Relaxed structures: I41/amd ZrSiO4(100) on P3121 Te(10-10)

2 cells of ZrSiO4(100) on 3 of Te(10-10), with [001] along [0001]; the film is strained by +1.4% and −0.7% in the plane and +0.2% along its normal. The learned potential PET-MAD placed the film on the substrate, for up to three pairs of terminations. DFT then relaxed up to 6 Å on each side of the interface, with the rest of the substrate held and the rest of the film rigid, and the same atoms of each slab alone.

The strained slab of I41/amd ZrSiO4(100) alone (96 O, 24 Si and 24 Zr atoms), relaxed in r2SCAN+rVV10:
144
Lattice="0 5.9503 0 -13.3997 0 0 0 0 32" pbc="T T F"
O -9.971 0.74 6.569
O -3.272 0.74 6.57
O -13.321 1.733 6.57
O -6.622 1.733 6.57
Si -13.321 0.518 7.629
Si -6.622 0.518 7.629
Si -9.971 1.954 7.628
Si -3.272 1.955 7.628
O -11.17 3.083 7.612
O -8.773 3.083 7.614
O -4.47 3.084 7.612
O -2.073 3.083 7.614
O -12.123 5.34 7.613
O -7.82 5.34 7.614
O -5.423 5.34 7.613
O -1.12 5.34 7.614
Zr -13.321 3.405 7.781
Zr -6.622 3.405 7.781
Zr -9.972 5.018 7.781
Zr -3.272 5.018 7.781
O -9.973 0.975 8.97
O -3.273 0.975 8.97
O -13.32 1.498 8.971
O -6.62 1.498 8.971
O -13.32 3.864 9.825
O -6.621 3.864 9.825
O -9.972 4.559 9.825
O -3.272 4.559 9.825
O -12.089 0.063 11.043
O -7.853 0.065 11.039
O -5.389 0.063 11.043
O -1.153 0.065 11.039
Zr -9.971 0.508 11.038
Zr -3.271 0.508 11.038
Zr -13.321 1.966 11.038
Zr -6.622 1.966 11.038
O -11.204 2.411 11.043
O -8.739 2.409 11.039
O -4.504 2.411 11.043
O -2.039 2.409 11.039
Si -9.971 3.466 11.039
Si -3.271 3.466 11.039
Si -13.322 4.958 11.04
Si -6.622 4.958 11.04
O -13.327 3.89 12.257
O -6.627 3.89 12.257
O -9.965 4.535 12.256
O -3.265 4.535 12.256
O -9.972 0.913 13.127
O -3.272 0.913 13.127
O -13.323 1.56 13.127
O -6.623 1.56 13.127
Si -13.323 0.487 14.345
Si -6.623 0.487 14.345
Si -9.97 1.987 14.346
Si -3.27 1.987 14.346
O -11.198 3.048 14.346
O -8.74 3.05 14.347
O -4.498 3.048 14.346
O -2.04 3.05 14.347
Zr -13.321 3.466 14.346
Zr -6.621 3.466 14.346
Zr -9.974 4.956 14.346
Zr -3.274 4.956 14.346
O -12.095 5.378 14.344
O -7.853 5.373 14.348
O -5.395 5.378 14.344
O -1.153 5.373 14.348
O -9.977 0.915 15.566
O -3.277 0.915 15.566
O -13.315 1.56 15.565
O -6.615 1.56 15.565
O -13.321 3.888 16.435
O -6.622 3.888 16.435
O -9.973 4.536 16.435
O -3.273 4.536 16.435
O -12.09 0.074 17.655
O -7.848 0.073 17.654
O -5.39 0.074 17.655
O -1.148 0.073 17.654
Zr -9.971 0.491 17.655
Zr -3.271 0.491 17.655
Zr -13.323 1.981 17.655
Zr -6.624 1.981 17.655
O -11.203 2.398 17.656
O -8.745 2.403 17.653
O -4.503 2.398 17.656
O -2.045 2.403 17.653
Si -9.973 3.462 17.654
Si -3.273 3.462 17.654
Si -13.319 4.962 17.654
Si -6.62 4.962 17.654
O -13.327 3.89 18.874
O -6.627 3.89 18.874
O -9.965 4.535 18.873
O -3.265 4.535 18.873
O -9.972 0.913 19.744
O -3.272 0.913 19.744
O -13.323 1.56 19.744
O -6.623 1.56 19.744
Si -13.321 0.491 20.96
Si -6.621 0.491 20.96
Si -9.973 1.982 20.961
Si -3.273 1.982 20.961
O -11.203 3.04 20.954
O -8.741 3.039 20.955
O -4.504 3.04 20.954
O -2.041 3.039 20.955
Zr -13.322 3.483 20.964
Zr -6.622 3.483 20.964
Zr -9.972 4.939 20.963
Zr -3.272 4.939 20.963
O -12.091 5.384 20.954
O -7.853 5.385 20.958
O -5.391 5.384 20.954
O -1.154 5.385 20.958
O -9.974 0.892 22.176
O -3.274 0.892 22.176
O -13.322 1.581 22.176
O -6.622 1.581 22.176
O -13.32 3.949 23.028
O -6.62 3.949 23.028
O -9.975 4.475 23.028
O -3.275 4.475 23.028
Zr -9.972 0.423 24.216
Zr -3.273 0.423 24.216
Zr -13.322 2.046 24.217
Zr -6.623 2.046 24.217
O -12.122 0.105 24.39
O -7.822 0.105 24.389
O -5.422 0.105 24.39
O -1.122 0.105 24.389
O -11.173 2.367 24.389
O -8.772 2.367 24.385
O -4.473 2.367 24.389
O -2.072 2.367 24.385
Si -9.972 3.494 24.372
Si -3.272 3.494 24.372
Si -13.322 4.927 24.375
Si -6.622 4.927 24.375
O -13.322 3.717 25.435
O -6.622 3.717 25.435
O -9.972 4.704 25.434
O -3.272 4.704 25.434
